Relaxed surfaces of MnVCo2 (Fm-3m)

Miller indices refer to the conventional cell with roughly a = 5.7 Å. A slab's termination, or an adsorbate's site, needn't be the most stable one. Unless it was free, the lattice is the bulk crystal's, which may come from another functional.

A (110) slab (12 Co, 6 Mn and 6 V atoms, net moment 30.7 μB), relaxed in r2SCAN:
24
Lattice="4.0645 0 0 0 5.7481 0 0 0 24.7213" pbc="T T F"
Mn 0 0 7.128
V 0 2.874 7.323
Co 2.032 1.473 7.395
Co 2.032 4.275 7.395
V 2.032 0 9.264
Co 0 1.409 9.319
Mn 2.032 2.874 9.33
Co 0 4.339 9.319
V 0 2.874 11.33
Mn 0 0 11.351
Co 2.032 1.438 11.352
Co 2.032 4.31 11.352
V 2.032 0 13.391
Co 0 1.436 13.37
Mn 2.032 2.874 13.37
Co 0 4.312 13.37
Mn 0 0 15.391
Co 2.032 1.465 15.402
Co 2.032 4.283 15.402
V 0 2.874 15.457
Co 0 1.401 17.326
Co 0 4.347 17.326
V 2.032 0 17.398
Mn 2.032 2.874 17.594

A (331) slab (32 Co, 16 Mn and 16 V atoms, net moment 84.3 μB), relaxed in r2SCAN:
64
Lattice="4.0645 0 0 0 17.7169 0 0 0 25.1097" pbc="T T F"
V 0 2.785 7.442
Co 2.032 1.423 7.718
Co 0 10.172 7.732
Mn 0 17.645 7.812
Mn 2.032 8.768 7.911
Co 0 7.397 8.399
Co 2.032 16.295 8.393
V 2.032 6.055 8.644
V 0 14.935 8.66
Co 0 4.731 8.975
Co 2.032 13.574 9.025
Mn 2.032 3.319 9.184
Mn 0 12.132 9.208
Co 0 1.861 9.573
Co 2.032 10.72 9.563
V 2.032 0.447 9.882
V 0 9.329 9.858
Co 2.032 7.921 10.273
Co 0 16.816 10.252
Mn 0 6.536 10.629
Mn 2.032 15.38 10.594
Co 2.032 5.112 10.919
Co 0 13.96 10.939
V 0 3.72 11.24
V 2.032 12.572 11.2
Co 2.032 2.338 11.549
Co 0 11.203 11.555
Mn 0 0.947 11.897
Mn 2.032 9.81 11.865
Co 0 8.412 12.233
Co 2.032 17.258 12.212
V 0 15.848 12.545
V 2.032 6.998 12.564
Co 0 5.587 12.898
Co 2.032 14.433 12.877
Mn 2.032 4.182 13.213
Mn 0 13.036 13.244
Co 0 2.791 13.561
Co 2.032 11.643 13.555
V 2.032 1.409 13.869
V 0 10.274 13.91
Co 0 0.017 14.191
Co 2.032 8.885 14.17
Mn 0 7.465 14.516
Mn 2.032 16.31 14.481
Co 0 14.924 14.837
Co 2.032 6.03 14.858
V 0 4.681 15.227
V 2.032 13.516 15.251
Co 2.032 3.267 15.537
Co 0 12.126 15.546
Mn 0 1.809 15.926
Mn 2.032 10.713 15.901
Co 2.032 0.397 16.135
Co 0 9.271 16.084
V 2.032 7.91 16.449
V 0 16.791 16.466
Co 0 6.55 16.717
Co 2.032 15.449 16.711
Mn 0 14.078 17.199
Mn 2.032 5.201 17.298
Co 0 3.706 17.392
Co 2.032 12.674 17.378
V 2.032 2.344 17.668

A (111) slab (8 Co, 4 Mn and 4 V atoms, net moment 22 μB), relaxed in r2SCAN with the first 6 atoms held:
16
Lattice="4.0645 0 0 -2.0323 3.52 0 0 0 27.0051" pbc="T T F"
Co 0 0 11.428
Mn 0 2.347 12.258
Co 2.032 1.173 13.088
V 0 0 13.917
Co 0 2.347 14.747
Mn 2.032 1.173 15.577
V 0 2.347 7.401
Co 2.032 1.173 8.168
Mn 0 0 8.875
Co 0 2.347 9.792
V 2.032 1.173 10.616
Co 0 0 16.392
V 0 2.347 17.259
Co 2.032 1.173 18.061
Mn 0 0 18.849
Co 0 2.347 19.573

A (100) slab (8 Co, 4 Mn and 4 V atoms, net moment 20.7 μB), relaxed in r2SCAN with the first 8 atoms held:
16
Lattice="4.0645 0 0 0 4.0645 0 0 0 24.6192" pbc="T T F"
V 0 0 10.154
Mn 2.032 2.032 10.154
Co 2.032 0 11.591
Co 0 2.032 11.591
Mn 0 0 13.028
V 2.032 2.032 13.028
Co 2.032 0 14.465
Co 0 2.032 14.465
Mn 0 0 7.248
V 2.032 2.032 7.312
Co 2.032 0 8.72
Co 0 2.032 8.72
V 0 0 15.997
Mn 2.032 2.032 15.956
Co 2.032 0 17.253
Co 0 2.032 17.253
